Relaxed structures: Pm-3m ScPd3(100) on P6222 NbSi2(0001)

6 cells of ScPd3(100) on 5 of NbSi2(0001), with [001] along [1-100]; the film is strained by +4.5% and +0.5% in the plane and −2.5% along its normal. The learned potential PET-MAD placed the film on the substrate, for up to three pairs of terminations. DFT then relaxed up to 6 Å on each side of the interface, with the rest of the substrate held and the rest of the film rigid, and the same atoms of each slab alone.

The interface (30 Nb, 54 Pd, 18 Sc and 60 Si atoms), relaxed in r2SCAN+rVV10:
162
Lattice="0 8.2871 0 -11.9614 -4.1436 0 0 0 35.84" pbc="T T F"
Si -9.515 -1.365 6.6
Si -4.73 -1.365 6.6
Si -9.63 1.371 6.602
Si -4.846 1.371 6.602
Si -0.061 1.371 6.602
Si -11.907 2.779 6.6
Si -7.123 2.779 6.6
Si -2.338 2.779 6.6
Si -7.238 5.514 6.602
Si -2.454 5.514 6.602
Nb -7.176 0.003 6.662
Nb -2.391 0.003 6.662
Nb -9.568 4.147 6.662
Nb -4.784 4.147 6.662
Nb 0.001 4.147 6.662
Nb -10.769 -2.069 8.798
Nb -5.985 -2.069 8.798
Si -8.431 -0.651 8.779
Si -3.646 -0.651 8.779
Si -10.715 0.658 8.783
Si -5.931 0.658 8.783
Si -1.146 0.658 8.783
Nb -8.377 2.074 8.798
Nb -3.592 2.074 8.798
Si -10.823 3.492 8.779
Si -6.039 3.492 8.779
Si -1.254 3.492 8.779
Si -8.323 4.801 8.783
Si -3.539 4.801 8.783
Nb -1.2 6.218 8.798
Si -10.814 -3.487 10.966
Nb -8.373 -2.07 10.964
Si -10.713 -0.653 10.969
Si -5.929 -0.652 10.969
Si -8.422 0.657 10.966
Si -3.637 0.657 10.966
Nb -10.765 2.074 10.964
Nb -5.981 2.074 10.964
Nb -1.196 2.074 10.964
Si -8.321 3.491 10.969
Si -3.537 3.491 10.969
Si -6.029 4.801 10.966
Si -1.245 4.801 10.966
Nb -3.588 6.218 10.964
Si -1.144 7.635 10.969
Si -9.577 1.315 13.15
Si -7.166 2.831 13.148
Si -7.186 5.46 13.148
Si -11.956 -2.82 13.163
Si -9.568 -1.322 13.166
Si -4.775 -1.312 13.151
Nb -7.177 0.002 13.158
Nb -2.392 0.005 13.165
Si -4.785 1.325 13.165
Si -11.953 2.828 13.159
Si -2.396 2.824 13.164
Nb -9.57 4.142 13.162
Nb -4.783 4.149 13.162
Nb 0 4.143 13.165
Si -2.399 5.463 13.157
Nb -5.983 -2.071 15.331
Si -1.112 0.656 15.35
Nb -8.369 2.073 15.331
Si -6.041 3.492 15.347
Si -8.311 4.798 15.347
Nb -10.762 -2.075 15.391
Si -3.651 -0.661 15.359
Si -8.442 -0.645 15.354
Si -5.91 0.648 15.354
Si -10.701 0.664 15.36
Nb -3.591 2.078 15.389
Si -10.819 3.485 15.361
Si -1.279 3.491 15.35
Si -3.534 4.805 15.36
Nb -1.196 6.217 15.356
Nb -8.48 -2.071 17.502
Si -8.156 0.735 17.549
Nb -10.693 2.073 17.53
Nb -5.871 2.074 17.501
Nb -1.194 2.073 17.505
Si -8.184 3.435 17.538
Si -1.181 4.793 17.506
Si -6.167 4.855 17.541
Nb -3.658 6.218 17.528
Si -1.211 7.641 17.505
Si -10.875 -3.53 17.647
Si -6.194 -0.733 17.551
Si -10.909 -0.635 17.648
Si -3.441 0.64 17.645
Si -3.474 3.531 17.645
Pd -9.338 0.025 19.412
Pd -5.003 -0.022 19.41
Pd -9.32 4.115 19.442
Pd -5.019 4.173 19.439
Pd -11.21 -2.082 19.629
Pd -3.127 2.084 19.631
Pd -7.053 -2.078 19.715
Pd -1.19 0.015 19.739
Pd -7.287 2.079 19.717
Pd -1.183 4.13 19.739
Pd -11.3 2.073 19.931
Pd -3.034 6.215 19.926
Pd -9.156 -2.069 21.509
Pd -5.182 2.071 21.509
Sc -7.168 0 21.589
Pd -9.201 2.069 21.607
Pd -1.187 2.073 21.641
Sc -7.168 4.144 21.593
Pd -5.135 6.22 21.604
Sc -11.148 -0.048 21.704
Sc -3.188 0.048 21.702
Sc -3.184 4.103 21.704
Sc -11.152 4.185 21.706
Pd -1.188 6.217 21.8
Pd -11.123 -2.072 23.54
Pd -7.166 -2.07 23.485
Pd -9.133 -0.01 23.522
Pd -5.202 0.012 23.522
Pd -7.17 2.071 23.486
Pd -3.213 2.074 23.539
Pd -5.203 4.135 23.52
Pd -9.133 4.154 23.52
Pd -1.19 0.024 23.572
Pd -11.122 2.071 23.579
Pd -1.186 4.122 23.572
Pd -3.215 6.218 23.579
Sc -11.156 0 25.444
Sc -7.169 0 25.444
Sc -3.181 -0.001 25.444
Sc -11.156 4.143 25.444
Sc -7.169 4.143 25.444
Sc -3.181 4.143 25.444
Pd -9.161 -2.07 25.47
Pd -9.161 2.074 25.47
Pd -5.174 2.074 25.47
Pd -1.187 2.074 25.47
Pd -5.174 6.217 25.47
Pd -1.187 6.217 25.47
Pd -11.156 -2.073 27.42
Pd -7.169 -2.073 27.42
Pd -9.162 0.001 27.419
Pd -5.175 0.001 27.419
Pd -1.188 0.001 27.419
Pd -11.156 2.07 27.42
Pd -7.169 2.07 27.42
Pd -3.182 2.07 27.42
Pd -9.162 4.145 27.419
Pd -5.175 4.145 27.419
Pd -1.188 4.145 27.419
Pd -3.182 6.214 27.42
Pd -9.166 -2.073 29.284
Sc -11.155 0.001 29.259
Sc -7.167 0.001 29.259
Sc -3.18 0.001 29.259
Pd -9.166 2.07 29.284
Pd -5.179 2.07 29.284
Pd -1.192 2.07 29.284
Sc -11.155 4.145 29.259
Sc -7.167 4.145 29.259
Sc -3.18 4.145 29.259
Pd -5.179 6.214 29.284
Pd -1.192 6.214 29.284

The strained slab of Pm-3m ScPd3(100) alone (54 Pd and 18 Sc atoms), relaxed in r2SCAN+rVV10:
72
Lattice="0 8.2871 0 -11.9614 -4.1436 0 0 0 23.04" pbc="T T F"
Pd -11.15 -2.073 6.781
Pd -7.162 -2.073 6.781
Pd -9.156 -0.001 6.788
Pd -5.169 -0.001 6.788
Pd -1.182 -0.001 6.788
Pd -11.15 2.071 6.781
Pd -7.162 2.071 6.781
Pd -3.175 2.071 6.781
Pd -9.156 4.143 6.788
Pd -5.169 4.143 6.788
Pd -1.182 4.143 6.788
Pd -3.175 6.214 6.781
Pd -9.156 -2.073 8.645
Sc -11.15 -0.001 8.588
Sc -7.162 -0.001 8.588
Sc -3.175 -0.001 8.588
Pd -9.156 2.071 8.645
Pd -5.169 2.071 8.645
Pd -1.182 2.071 8.645
Sc -11.15 4.142 8.588
Sc -7.162 4.142 8.588
Sc -3.175 4.142 8.588
Pd -5.169 6.214 8.645
Pd -1.182 6.214 8.645
Pd -11.149 -2.073 10.538
Pd -7.162 -2.073 10.538
Pd -11.149 2.071 10.538
Pd -7.162 2.071 10.538
Pd -3.175 2.071 10.538
Pd -3.175 6.214 10.538
Pd -9.156 0 10.558
Pd -5.169 -0.001 10.558
Pd -1.182 -0.001 10.558
Pd -9.156 4.143 10.558
Pd -5.169 4.143 10.558
Pd -1.182 4.143 10.558
Sc -11.15 -0.002 12.425
Sc -7.163 -0.002 12.425
Sc -3.175 -0.002 12.425
Sc -11.15 4.141 12.425
Sc -7.163 4.141 12.425
Sc -3.175 4.141 12.425
Pd -9.155 -2.072 12.451
Pd -9.155 2.072 12.451
Pd -5.168 2.072 12.451
Pd -1.181 2.072 12.451
Pd -5.168 6.215 12.451
Pd -1.181 6.216 12.451
Pd -11.15 -2.075 14.4
Pd -7.163 -2.075 14.4
Pd -9.156 -0.001 14.399
Pd -5.169 -0.001 14.399
Pd -1.182 -0.001 14.399
Pd -11.15 2.069 14.4
Pd -7.163 2.069 14.4
Pd -3.176 2.069 14.4
Pd -9.156 4.143 14.399
Pd -5.169 4.143 14.399
Pd -1.182 4.143 14.399
Pd -3.176 6.212 14.4
Sc -11.149 0 16.239
Sc -7.161 0 16.239
Sc -3.174 -0.001 16.239
Sc -11.149 4.143 16.239
Sc -7.161 4.143 16.239
Sc -3.174 4.143 16.239
Pd -9.16 -2.075 16.264
Pd -9.16 2.068 16.264
Pd -5.173 2.068 16.264
Pd -1.186 2.068 16.264
Pd -5.173 6.212 16.264
Pd -1.186 6.212 16.264

The interface (30 Nb, 54 Pd, 18 Sc and 60 Si atoms), relaxed in r2SCAN+rVV10:
162
Lattice="0 8.2871 0 -11.9614 -4.1436 0 0 0 35.84" pbc="T T F"
Si -9.515 -1.365 6.534
Si -4.73 -1.365 6.534
Si -9.63 1.371 6.536
Si -4.846 1.371 6.536
Si -0.061 1.371 6.536
Si -11.907 2.779 6.534
Si -7.123 2.779 6.534
Si -2.338 2.779 6.534
Si -7.238 5.514 6.536
Si -2.454 5.514 6.536
Nb -7.176 0.003 6.596
Nb -2.391 0.003 6.596
Nb -9.568 4.147 6.596
Nb -4.784 4.147 6.596
Nb 0.001 4.147 6.596
Nb -10.769 -2.069 8.732
Nb -5.985 -2.069 8.732
Si -8.431 -0.651 8.714
Si -3.646 -0.651 8.714
Si -10.715 0.658 8.717
Si -5.931 0.658 8.717
Si -1.146 0.658 8.717
Nb -8.377 2.074 8.732
Nb -3.592 2.074 8.732
Si -10.823 3.492 8.714
Si -6.039 3.492 8.714
Si -1.254 3.492 8.714
Si -8.323 4.801 8.717
Si -3.539 4.801 8.717
Nb -1.2 6.218 8.732
Si -10.814 -3.487 10.9
Nb -8.373 -2.07 10.899
Si -10.713 -0.653 10.903
Si -5.929 -0.652 10.903
Si -8.422 0.657 10.9
Si -3.637 0.657 10.9
Nb -10.765 2.074 10.899
Nb -5.981 2.074 10.899
Nb -1.196 2.074 10.899
Si -8.321 3.491 10.903
Si -3.537 3.491 10.903
Si -6.029 4.801 10.9
Si -1.245 4.801 10.9
Nb -3.588 6.218 10.899
Si -1.144 7.635 10.903
Si -9.558 -1.313 13.094
Si -4.8 -1.331 13.091
Nb -7.176 0.003 13.099
Nb -2.388 0.004 13.093
Si -9.579 1.317 13.093
Si -4.805 1.305 13.073
Si -0.008 1.321 13.092
Si -7.168 2.827 13.093
Si -2.37 2.843 13.074
Nb -9.569 4.146 13.103
Nb -4.788 4.145 13.094
Nb 0 4.146 13.099
Si -7.175 5.473 13.108
Si -2.375 5.479 13.091
Si -0.001 6.962 13.109
Nb -3.588 2.075 15.21
Nb -10.757 -2.072 15.273
Nb -5.978 -2.068 15.328
Si -3.666 -0.67 15.25
Si -8.434 -0.645 15.303
Si -10.703 0.651 15.303
Si -5.93 0.678 15.316
Si -1.135 0.678 15.319
Nb -8.38 2.078 15.272
Si -10.838 3.492 15.304
Si -6.04 3.472 15.32
Si -1.246 3.471 15.316
Si -8.299 4.8 15.304
Si -3.51 4.819 15.25
Nb -1.198 6.217 15.328
Si -3.564 0.664 17.306
Si -3.61 3.485 17.308
Nb -8.237 -2.059 17.421
Nb -10.9 2.065 17.422
Nb -3.588 6.219 17.369
Si -10.622 -3.392 17.515
Si -10.674 -0.715 17.503
Si -8.461 0.722 17.5
Nb -5.968 2.069 17.549
Nb -1.207 2.079 17.547
Si -8.515 3.399 17.514
Si -5.894 -0.637 17.634
Si -5.853 4.8 17.642
Si -1.283 4.788 17.635
Si -1.322 7.638 17.641
Pd -5.648 6.229 19.645
Pd -1.532 6.213 19.645
Pd -9.792 -2.068 19.673
Pd -9.349 2.079 19.673
Sc -11.581 0.039 19.919
Sc -7.56 -0.027 19.919
Sc -3.586 -0.014 19.858
Sc -11.581 4.106 19.905
Sc -7.563 4.194 19.905
Sc -3.595 4.172 19.859
Pd -5.608 2.082 20.058
Pd -1.572 2.077 20.057
Pd -3.59 6.223 21.644
Pd -7.63 -2.067 21.675
Pd -5.575 -0.059 21.737
Pd -1.597 -0.064 21.738
Pd -9.571 0.007 21.715
Pd -11.512 2.081 21.676
Pd -9.571 4.151 21.71
Pd -5.584 4.223 21.739
Pd -1.605 4.218 21.739
Pd -11.532 -2.067 21.791
Pd -7.61 2.082 21.792
Pd -3.59 2.079 21.794
Pd -9.559 -2.064 23.669
Sc -11.561 0.02 23.696
Sc -7.581 -0.004 23.696
Sc -3.59 -0.014 23.71
Pd -9.583 2.079 23.669
Pd -5.582 2.08 23.661
Pd -1.598 2.079 23.661
Sc -11.56 4.138 23.697
Sc -7.583 4.165 23.697
Sc -3.591 4.173 23.71
Pd -5.587 6.225 23.651
Pd -1.593 6.222 23.651
Pd -11.564 -2.064 25.562
Pd -7.577 -2.064 25.562
Pd -9.572 0.007 25.561
Pd -5.585 0.007 25.561
Pd -1.598 0.007 25.561
Pd -11.564 2.08 25.562
Pd -7.577 2.08 25.562
Pd -3.59 2.08 25.562
Pd -9.572 4.151 25.561
Pd -5.585 4.151 25.561
Pd -1.598 4.151 25.561
Pd -3.59 6.223 25.562
Pd -9.571 -2.063 27.466
Sc -11.563 0.009 27.547
Sc -7.576 0.009 27.547
Sc -3.588 0.009 27.547
Pd -9.571 2.08 27.466
Pd -5.583 2.08 27.466
Pd -1.596 2.08 27.466
Sc -11.563 4.153 27.547
Sc -7.576 4.153 27.547
Sc -3.588 4.153 27.547
Pd -5.583 6.224 27.466
Pd -1.596 6.224 27.466
Pd -11.564 -2.064 29.334
Pd -7.577 -2.064 29.334
Pd -9.572 0.008 29.326
Pd -5.584 0.008 29.326
Pd -1.597 0.008 29.326
Pd -11.564 2.08 29.334
Pd -7.577 2.08 29.334
Pd -3.59 2.08 29.334
Pd -9.572 4.152 29.326
Pd -5.584 4.152 29.326
Pd -1.597 4.152 29.326
Pd -3.59 6.223 29.334

The strained slab of Pm-3m ScPd3(100) alone (54 Pd and 18 Sc atoms), relaxed in r2SCAN+rVV10:
72
Lattice="0 8.2871 0 -11.9614 -4.1436 0 0 0 23.04" pbc="T T F"
Pd -9.573 -2.06 6.786
Pd -9.573 2.084 6.786
Pd -5.586 2.084 6.786
Pd -1.599 2.084 6.786
Pd -5.586 6.228 6.786
Pd -1.599 6.228 6.786
Sc -11.566 0.013 6.872
Sc -7.579 0.013 6.872
Sc -3.592 0.013 6.872
Sc -11.566 4.156 6.872
Sc -7.579 4.156 6.872
Sc -3.592 4.156 6.872
Pd -11.567 -2.059 8.642
Pd -7.58 -2.059 8.642
Pd -9.573 0.012 8.643
Pd -5.586 0.012 8.643
Pd -1.599 0.012 8.643
Pd -11.567 2.084 8.642
Pd -7.58 2.084 8.642
Pd -3.592 2.084 8.642
Pd -9.573 4.156 8.643
Pd -5.586 4.156 8.643
Pd -1.599 4.156 8.643
Pd -3.592 6.228 8.642
Pd -9.573 -2.059 10.59
Sc -11.567 0.013 10.623
Sc -7.58 0.013 10.623
Sc -3.592 0.013 10.623
Pd -9.573 2.084 10.59
Pd -5.586 2.084 10.59
Pd -1.599 2.084 10.59
Sc -11.567 4.156 10.623
Sc -7.58 4.156 10.623
Sc -3.592 4.156 10.623
Pd -5.586 6.228 10.59
Pd -1.599 6.228 10.59
Pd -11.566 -2.059 12.493
Pd -7.579 -2.059 12.493
Pd -9.574 0.012 12.491
Pd -5.587 0.012 12.491
Pd -1.6 0.012 12.491
Pd -11.566 2.084 12.493
Pd -7.579 2.084 12.493
Pd -3.592 2.084 12.493
Pd -9.574 4.156 12.491
Pd -5.587 4.156 12.491
Pd -1.6 4.156 12.491
Pd -3.592 6.228 12.493
Pd -9.572 -2.059 14.396
Pd -9.572 2.085 14.396
Pd -5.585 2.085 14.396
Pd -1.598 2.085 14.396
Pd -5.585 6.229 14.396
Pd -1.598 6.229 14.396
Sc -11.565 0.014 14.478
Sc -7.578 0.014 14.478
Sc -3.59 0.014 14.478
Sc -11.565 4.157 14.478
Sc -7.578 4.157 14.478
Sc -3.59 4.158 14.478
Pd -11.566 -2.059 16.264
Pd -7.579 -2.059 16.264
Pd -9.573 0.013 16.257
Pd -5.586 0.013 16.257
Pd -1.599 0.013 16.257
Pd -11.566 2.085 16.264
Pd -7.579 2.085 16.264
Pd -3.592 2.085 16.264
Pd -9.573 4.157 16.257
Pd -5.586 4.157 16.257
Pd -1.599 4.157 16.257
Pd -3.592 6.228 16.264
